Relaxed point defects in La3Al (P63/mmc)

Each is one defect in a periodic cell, named by the atoms that it adds and removes. Nearby atoms may have rearranged, and its site needn't be the most stable one. Unless it was free, the lattice is the bulk crystal's, which may come from another functional.

Li in place of one Al atom (Al11La36Li), relaxed in r2SCAN:
48
Lattice="0 0 -10.8807 0 -12.5531 0 -10.8713 6.2766 0" pbc="T T T"
La -3.744 -8.554 -9.521
Li 0 -8.369 -9.521
La -8.839 -5.242 -9.521
La -5.622 -5.123 -9.521
La -1.712 -5.034 -9.521
La -7.127 -2.277 -9.521
La 0 -2.307 -9.521
Al -3.624 -2.092 -9.521
La -2.032 1.034 -9.521
La -9.159 1.243 -9.521
La -5.249 1.154 -9.521
Al -7.248 4.184 -9.521
Al -3.604 -10.45 -6.803
La -8.894 -7.404 -6.796
La -5.589 -7.425 -6.796
Al -7.267 -4.173 -6.803
Al 0 -4.207 -6.803
La -3.612 -4 -6.796
La -5.282 -1.149 -6.796
La -1.977 -1.128 -6.796
La -7.26 2.276 -6.796
La 0 -10.272 -6.746
La -1.649 -7.417 -6.746
La -9.223 -1.14 -6.746
La -3.667 -8.547 -4.08
Al 0 -8.369 -4.08
La -8.884 -5.178 -4.08
La -5.624 -5.122 -4.08
La -1.679 -5.104 -4.08
La -7.205 -2.271 -4.08
La 0 -2.31 -4.08
Al -3.624 -2.092 -4.08
La -1.988 1.098 -4.08
La -9.192 1.172 -4.08
La -5.247 1.155 -4.08
Al -7.248 4.184 -4.08
Al -3.604 -10.45 -1.358
La 0 -10.272 -1.414
La -8.894 -7.404 -1.364
La -5.589 -7.425 -1.364
La -1.649 -7.417 -1.414
Al -7.267 -4.173 -1.358
Al 0 -4.207 -1.358
La -3.612 -4 -1.364
La -9.223 -1.14 -1.414
La -5.282 -1.149 -1.364
La -1.977 -1.128 -1.364
La -7.26 2.276 -1.364
